Relaxed surfaces of Mn3NiSi (P213)

Miller indices refer to the conventional cell with roughly a = 6.4 Å. A slab's termination, or an adsorbate's site, needn't be the most stable one. Unless it was free, the lattice is the bulk crystal's, which may come from another functional.

A (110) slab (36 Mn, 12 Ni and 12 Si atoms), relaxed in r2SCAN:
60
Lattice="6.1948 0 0 0 9.0397 0 0 0 27.1264" pbc="T T F"
Mn 1.955 4.458 7.034
Mn 3.99 2.717 7.264
Si 2.67 6.993 7.402
Ni 3.26 0.211 7.466
Si 1.699 1.916 7.885
Ni 4.089 5.324 8.07
Mn 5.552 1.025 8.231
Mn 0.358 6.183 8.28
Mn 6.019 3.67 8.58
Mn 4.647 7.748 8.942
Mn 1.42 8.559 8.956
Mn 2.752 3.676 9.424
Mn 3.41 1.035 9.815
Mn 2.478 6.354 9.884
Ni 0.983 1.884 10.143
Si 4.91 5.478 10.184
Si 5.65 0.275 10.807
Ni 0.257 7.123 10.844
Mn 4.958 2.946 10.858
Mn 0.902 4.484 10.977
Mn 1.884 8.973 11.624
Mn 4.045 7.46 11.664
Si 2.565 2.63 11.754
Ni 3.366 4.837 11.786
Ni 4.085 1.009 12.433
Si 1.8 6.462 12.471
Mn 0.335 1.875 12.716
Mn 5.561 5.681 12.827
Mn 5.956 8.318 13.175
Mn 4.61 3.399 13.53
Mn 1.513 4.161 13.575
Mn 2.859 8.282 13.93
Mn 2.464 1.879 14.278
Mn 3.432 5.686 14.389
Si 4.898 1.099 14.634
Ni 0.988 6.551 14.672
Ni 0.269 2.723 15.319
Mn 0.948 0.1 15.441
Si 5.662 4.93 15.351
Mn 4.982 7.626 15.481
Mn 4 3.076 16.128
Mn 1.862 4.614 16.247
Ni 3.354 0.437 16.261
Si 2.552 7.285 16.298
Si 1.812 2.082 16.921
Ni 4.08 5.676 16.962
Mn 5.576 1.205 17.221
Mn 0.313 6.524 17.29
Mn 5.85 3.884 17.681
Mn 4.517 8.04 18.149
Mn 1.549 8.852 18.164
Mn 2.922 3.89 18.526
Mn 3.455 1.377 18.826
Mn 2.455 6.535 18.875
Ni 0.991 2.236 19.035
Si 4.797 5.643 19.22
Ni 0.163 7.349 19.639
Si 5.767 0.566 19.703
Mn 0.893 4.843 19.841
Mn 5.052 3.102 20.071

A (111) slab (36 Mn, 12 Ni and 12 Si atoms, net moment 1.1 μB), relaxed in r2SCAN with the first 20 atoms held:
60
Lattice="8.8336 0 0 -4.3442 7.8462 0 0 0 24.6341" pbc="T T F"
Mn 0.812 1.002 10.844
Mn 5.386 6.158 10.79
Mn 3.111 7.498 10.796
Mn -0.192 3.354 11.318
Mn 1.723 5.25 11.321
Mn -0.896 5.956 11.341
Si 6.189 3.875 11.821
Si 5.179 0.033 11.94
Si 2.308 2.805 11.891
Ni 4.537 2.281 12.312
Mn 2.727 0.31 12.61
Mn 7.084 1.602 12.644
Mn 3.913 4.8 12.595
Si 4.717 7.422 12.91
Ni 2.487 6.839 13.243
Ni -2.555 5.683 13.286
Ni 0.746 1.818 13.371
Mn -0.914 3.728 13.83
Mn 1.639 4.314 13.844
Mn -0.06 6.281 13.753
Mn 1.067 3.764 7.209
Mn -1.346 4.859 7.183
Mn 0.648 6.445 7.261
Mn 5.994 2.762 7.669
Mn 3.468 3.448 7.675
Mn 4.23 0.93 7.851
Si 1.717 1.382 8.181
Si 5.171 5.318 8.24
Si 6.668 0.307 8.257
Ni 4.57 7.598 8.678
Mn -0.561 2.274 8.81
Mn 2.722 5.684 8.814
Mn -1.77 6.933 8.857
Si 0.245 4.925 9.322
Ni -1.981 4.329 9.613
Ni 1.8 3.19 9.667
Ni 0.753 7.162 9.766
Mn 4.267 3.79 10.101
Mn 3.422 1.194 10.223
Mn 6.009 1.836 10.207
Mn 5.348 0.789 14.435
Mn 3.121 2.183 14.415
Mn 5.314 3.492 14.48
Mn -2.552 7.72 14.932
Mn 7.992 0.617 15.018
Mn 4.28 5.854 14.994
Si -1.986 5.31 15.539
Si 1.836 6.372 15.487
Si 0.816 2.558 15.582
Ni 0.198 4.76 15.862
Mn 7.127 2.873 16.361
Mn 2.72 3.998 16.407
Mn -0.347 7.274 16.426
Si 4.667 2.088 16.616
Ni 2.466 1.396 16.71
Ni 6.344 0.482 16.811
Ni 5.117 4.403 16.84
Mn -2.891 6.759 17.386
Mn 0.021 1.041 17.498
Mn 3.388 6.353 17.52

A (100) slab (24 Mn, 8 Ni and 8 Si atoms), relaxed in r2SCAN:
40
Lattice="6.1948 0 0 0 6.2974 0 0 0 26.7336" pbc="T T F"
Mn 4.096 3.012 7.158
Ni 5.28 5.213 7.611
Mn 0.06 1.339 7.667
Si 3.832 0.584 8.061
Mn 1.648 5.419 8.053
Mn 2.181 2.426 8.811
Si 6.127 3.605 8.978
Mn 3.725 4.487 9.379
Ni 4.596 2.034 9.722
Mn 5.906 6.053 9.853
Mn 2.718 0.3 10.354
Ni 1.519 4.292 10.601
Mn 0.62 1.871 10.954
Si 3.04 2.681 11.319
Mn 5.292 3.934 11.446
Mn 4.687 0.746 12.06
Si 0.722 5.818 12.207
Mn 3.147 5.008 12.528
Ni 2.247 1.137 12.873
Mn 1.021 3.432 13.101
Mn 4.119 2.873 13.632
Ni 5.345 5.168 13.86
Mn 0.05 1.297 14.206
Si 3.82 0.487 14.526
Mn 1.59 5.559 14.674
Mn 2.196 2.371 15.287
Si 6.138 3.624 15.414
Mn 3.718 4.433 15.78
Ni 4.617 2.013 16.133
Mn 5.815 6.005 16.38
Mn 2.809 0.252 16.881
Ni 1.499 4.271 17.012
Mn 0.629 1.817 17.354
Si 3.03 2.7 17.755
Mn 5.28 3.877 17.924
Mn 4.746 0.886 18.681
Si 0.736 5.721 18.672
Ni 2.184 1.093 19.123
Mn 3.159 4.967 19.066
Mn 1.001 3.293 19.575

A (221) slab (60 Mn, 20 Ni and 20 Si atoms, net moment 1.9 μB), relaxed in r2SCAN with the first 33 atoms held:
100
Lattice="9.0397 0 0 -4.387 13.1876 0 0 0 24.8046" pbc="T T F"
Ni 7.091 2.202 10.445
Mn -3.367 12.083 10.605
Mn 4.481 1.625 10.77
Ni 0.989 4.996 11.161
Mn 4.131 7.793 11.298
Si 1.072 10.811 11.385
Mn -0.072 0.968 11.775
Mn 5.639 3.725 12.002
Si 2.602 0.37 12.102
Mn -0.77 6.663 12.127
Ni -2.518 8.662 12.172
Mn -1.457 11.004 12.172
Mn 1.837 2.803 12.28
Mn 1.871 7.148 12.347
Si 4.908 10.336 12.307
Mn 3.379 4.894 12.389
Ni 0.419 12.805 12.396
Si 6.439 1.328 12.502
Mn -0.76 3.495 12.482
Mn 3.029 12.153 12.518
Ni 2.704 9.57 12.567
Mn 5.673 6.263 12.727
Mn 0.094 8.993 12.893
Ni -3.398 12.364 13.283
Mn 4.131 1.973 13.42
Si 1.072 4.992 13.507
Mn 4.581 8.336 13.898
Mn 1.252 11.093 14.124
Mn 8.27 0.843 14.249
Si -1.785 7.738 14.224
Ni 6.522 2.842 14.294
Mn -1.457 5.184 14.294
Si 4.908 4.516 14.429
Si 5.401 9.315 7.351
Mn 0.067 12.515 7.46
Mn 2.892 9.496 7.712
Mn 1.184 2.383 7.792
Mn 3.527 4.985 7.821
Si 2.649 12.049 7.999
Mn 7.794 3.131 8.145
Mn 6.484 5.704 8.08
Ni 1.913 7.103 8.111
Si 0.308 8.767 8.111
Mn 6.178 1.206 8.173
Mn 3.696 1.823 8.162
Ni 4.856 11.352 8.184
Si -2.482 13.044 8.177
Mn -1.676 10.659 8.265
Ni -1.954 8.174 8.371
Mn 0.839 4.824 8.55
Mn 4.417 7.422 8.612
Mn 8.607 0.532 9.042
Ni 0.978 10.78 9.025
Si 5.466 3.435 9.181
Mn -0.179 6.804 9.56
Mn 5.601 9.556 9.913
Mn 2.913 3.589 10.004
Si 2.632 6.138 10.032
Mn -0.731 12.507 9.98
Ni 1.89 1.279 10.068
Si 0.276 2.951 10.222
Ni 4.838 5.412 10.222
Mn 1.83 8.616 10.177
Mn 3.355 10.702 10.224
Mn 1.941 12.982 10.293
Mn 7.44 4.75 10.357
Si 6.429 7.148 10.379
Mn -0.762 9.339 10.359
Mn -2.517 10.14 14.411
Mn 1.883 1.359 14.495
Ni 0.416 6.985 14.508
Mn -1.016 12.305 14.495
Si 2.062 8.68 14.582
Mn 3.903 10.889 14.609
Ni 2.699 3.762 14.663
Mn 3.044 6.34 14.658
Mn 5.708 0.425 14.816
Mn 0.063 3.148 14.991
Ni 5.68 6.541 15.469
Si -3.35 12.415 15.63
Mn -0.178 9.286 15.708
Mn 4.489 2.544 16.093
Mn 1.194 5.207 16.164
Ni 2.217 10.19 16.324
Si 7.197 1.922 16.42
Mn 3.957 8.237 16.366
Mn 6.514 4.295 16.45
Ni 0.403 1.213 16.568
Ni -1.716 11.082 16.588
Si 0.501 11.737 16.561
Mn 3.174 12.555 16.552
Si 2.031 2.907 16.746
Mn -1.009 6.354 16.731
Mn -2.473 8.65 16.652
Mn 3.893 5.2 16.807
Mn 2.967 0.444 16.912
Mn 1.49 7.646 16.867
Mn 4.858 10.528 17.104
Ni 5.513 0.597 17.261
Mn -0.237 3.509 17.683

A (210) slab (48 Mn, 16 Ni and 16 Si atoms), relaxed in r2SCAN:
80
Lattice="6.1948 0 0 0 14.1665 0 0 0 25.9811" pbc="T T F"
Mn 4.357 3.779 7.215
Ni 1.194 0.816 7.38
Mn 3.836 6.412 7.579
Mn 4.909 0.88 7.906
Si 0.43 2.929 7.89
Ni 2.044 4.569 7.889
Mn 5.66 10.402 8.461
Si 2.693 13.738 8.492
Mn 2.786 2.266 8.569
Mn 2.283 11.169 8.616
Mn 0.23 12.935 8.575
Mn 5.946 5.323 8.796
Si 5.753 7.896 8.885
Mn 3.384 8.857 8.857
Mn 1.849 6.741 9.244
Si 3.509 4.719 9.6
Ni 4.999 2.97 9.661
Mn 0.642 1.107 9.758
Ni 1.171 9.207 9.991
Mn 4.311 12.259 9.964
Mn 1.225 3.653 10.259
Ni 4.255 6.791 10.265
Mn 3.791 0.762 10.432
Ni 1.922 13.073 10.597
Si 0.373 11.321 10.716
Mn 4.958 9.295 10.931
Mn 2.778 10.716 11.333
Mn 0.281 7.217 11.42
Si 2.701 8.101 11.386
Mn 5.491 4.846 11.464
Mn 5.894 13.777 11.631
Mn 3.372 3.165 11.686
Mn 2.408 5.583 11.705
Si 5.795 2.306 11.768
Mn 1.831 1.111 12.156
Si 3.483 13.224 12.344
Ni 4.986 11.469 12.485
Mn 0.655 9.593 12.629
Ni 1.172 3.653 12.936
Ni 4.269 1.14 13.046
Mn 4.357 6.781 12.954
Mn 1.26 12.179 13.028
Mn 3.753 9.367 13.353
Ni 1.888 7.491 13.497
Si 0.385 5.737 13.638
Mn 4.928 3.682 13.826
Si 2.698 2.488 14.214
Mn 0.274 1.629 14.296
Mn 5.506 13.377 14.277
Mn 2.796 5.183 14.351
Mn 2.394 14.114 14.518
Mn 5.876 8.244 14.649
Si 5.798 10.859 14.596
Mn 3.378 11.744 14.563
Mn 1.861 9.666 15.051
Si 3.471 7.639 15.266
Ni 5.02 5.887 15.385
Mn 0.694 4.031 15.55
Mn 4.322 1.14 15.723
Ni 1.158 12.169 15.718
Mn 1.214 6.699 16.019
Ni 4.269 9.753 15.991
Mn 3.739 3.688 16.224
Ni 1.901 1.824 16.321
Si 0.411 0.075 16.382
Mn 4.946 12.22 16.738
Mn 0.286 10.105 17.125
Si 2.655 11.065 17.097
Mn 2.848 13.637 17.187
Mn 5.883 2.528 17.411
Mn 3.329 6.025 17.409
Mn 5.381 7.791 17.365
Si 5.791 5.222 17.49
Mn 2.562 8.559 17.521
Ni 5.142 0.225 18.093
Si 3.528 1.865 18.092
Mn 1.812 3.913 18.076
Mn 0.738 12.549 18.403
Ni 4.292 3.977 18.602
Mn 1.259 1.017 18.767

A (211) slab (48 Mn, 16 Ni and 16 Si atoms, net moment 2.6 μB), relaxed in r2SCAN with the first 31 atoms held:
80
Lattice="8.8336 0 0 0.1451 10.9577 0 0 0 24.6578" pbc="T T F"
Si 4.262 0.056 10.451
Si 2.789 3.762 10.606
Mn 8.167 6.796 10.642
Ni 6.492 0.494 10.96
Mn 5.065 2.632 11.028
Si 6.671 4.748 11.029
Mn 1.524 8.086 11.046
Ni 2.7 1.57 11.385
Mn 8.083 9.351 11.488
Mn 0.205 0.85 11.627
Ni 4.441 5.101 11.6
Si 3.8 7.345 11.998
Mn 1.895 5.631 12.139
Mn 5.53 9.358 12.075
Mn 2.911 10.031 12.29
Mn 7.34 2.674 12.367
Mn 1.059 3.232 12.55
Mn 6.251 6.861 12.538
Ni 8.233 5.185 12.753
Mn 4.682 0.862 12.92
Si 8.752 7.454 13.065
Si 7.134 0.202 13.22
Mn 3.677 3.237 13.256
Si 2.182 1.188 13.643
Ni 2.148 7.892 13.574
Mn 0.721 10.03 13.642
Mn 5.868 4.526 13.66
Ni 7.189 8.968 13.999
Mn 3.593 5.792 14.102
Ni 8.786 1.542 14.214
Mn 4.694 8.248 14.241
Mn 7.408 9.929 7.145
Mn 6.377 3.12 7.211
Mn 1.259 10.629 7.359
Ni 8.126 1.436 7.656
Mn 4.676 7.544 7.801
Si 8.809 3.705 7.884
Mn 4.085 10.149 8.03
Si 7.228 7.367 8.133
Mn 0.713 6.252 8.189
Si 2.319 8.366 8.403
Mn 5.84 0.832 8.487
Ni 2.141 4.086 8.472
Ni 7.157 5.167 8.731
Mn 3.479 1.888 8.798
Mn 4.678 4.428 8.944
Ni 8.925 8.718 8.924
Mn 1.042 1.955 9.356
Si 8.289 10.936 9.418
Mn 6.323 9.231 9.484
Mn 7.28 2.683 9.694
Mn 2.923 6.219 9.688
Mn 1.962 10.447 9.896
Mn 5.536 6.799 10.03
Ni 3.879 8.723 10.183
Mn 0.318 4.459 10.305
Si 8.177 3.805 14.558
Mn 1.04 5.794 14.624
Mn 6.288 2.064 14.754
Mn 3.048 10.045 14.946
Mn 7.248 6.467 14.991
Mn 1.735 3.305 15.184
Ni 3.746 1.609 15.308
Mn 5.554 10.65 15.301
Mn 0.345 8.239 15.555
Si 4.321 3.834 15.742
Si 2.73 7.501 15.899
Mn 1.371 0.829 16.122
Ni 6.525 4.232 16.101
Mn 8.141 10.604 16.073
Si 6.602 8.532 16.209
Ni 2.678 5.235 16.446
Mn 5.033 6.38 16.387
Mn 8.256 2.417 16.699
Ni 4.385 8.924 16.729
Mn 8.888 5.106 16.815
Si 3.559 0.247 17.227
Mn 5.499 1.93 17.235
Mn 1.909 9.471 17.371
Mn 2.622 2.793 17.499

A (201) slab (48 Mn, 16 Ni and 16 Si atoms, net moment 1.3 μB), relaxed in r2SCAN:
80
Lattice="6.2974 0 0 0 13.9843 0 0 0 26.1256" pbc="T T F"
Mn 3.409 11.032 7.187
Si 0.47 13.961 7.411
Mn 3.897 8.378 7.782
Si 5.812 10.236 7.896
Mn 2.937 13.817 7.94
Ni 1.16 11.841 8.004
Mn 1.304 2.027 8.527
Mn 2.218 4.582 8.505
Ni 5.197 1.084 8.619
Mn 5.066 12.527 8.668
Mn 5.647 3.627 8.765
Mn 1.852 9.544 8.873
Mn 4.476 6.002 8.953
Ni 2.09 7.03 9.13
Mn 6.033 8.197 9.347
Ni 4.303 10.212 9.677
Si 2.718 11.869 9.731
Mn 3.449 2.458 9.838
Mn 0.866 13.654 9.848
Si 0.452 5.667 10.055
Si 3.657 8.091 10.396
Mn 0.318 11.179 10.389
Mn 3.895 13.963 10.551
Si 5.836 1.792 10.687
Ni 1.15 3.471 10.717
Mn 2.845 5.471 10.996
Mn 4.989 4.121 11.393
Ni 5.159 6.66 11.42
Mn 1.285 7.643 11.487
Mn 2.441 9.995 11.516
Mn 1.889 1.144 11.706
Mn 5.527 9.179 11.817
Mn 4.495 11.629 11.779
Ni 2.044 12.538 11.91
Mn 6.043 13.786 12.271
Ni 4.285 1.787 12.416
Si 2.66 3.437 12.523
Mn 0.764 5.257 12.644
Si 0.512 11.082 12.946
Mn 3.41 7.936 12.953
Mn 0.261 2.777 13.172
Si 3.661 13.615 13.18
Mn 3.912 5.456 13.481
Si 5.809 7.276 13.603
Ni 1.136 8.926 13.71
Mn 2.894 10.911 13.855
Ni 5.192 12.159 14.215
Mn 2.378 1.535 14.308
Mn 1.346 13.068 14.346
Mn 5.037 9.569 14.42
Mn 5.59 0.718 14.609
Mn 4.434 3.07 14.639
Ni 2.01 4.054 14.705
Mn 1.84 6.592 14.733
Mn 5.994 5.242 15.13
Ni 4.299 7.242 15.409
Si 2.687 8.921 15.438
Mn 0.747 10.735 15.575
Si 0.508 2.623 15.73
Mn 3.466 13.518 15.736
Si 3.601 5.046 16.07
Mn 0.3 8.255 16.287
Mn 4.014 11.043 16.278
Ni 1.154 0.502 16.449
Si 5.866 12.828 16.394
Mn 2.884 2.516 16.779
Ni 5.239 3.683 16.995
Mn 1.327 4.711 17.173
Mn 5.001 1.169 17.253
Mn 2.499 7.086 17.361
Ni 2.048 9.629 17.507
Mn 1.917 12.17 17.457
Mn 5.367 6.131 17.621
Mn 4.453 8.686 17.599
Ni 4.308 12.857 18.122
Si 2.664 0.477 18.23
Mn 6.086 10.88 18.186
Mn 0.749 2.336 18.343
Si 3.618 10.737 18.715
Mn 0.26 13.666 18.938
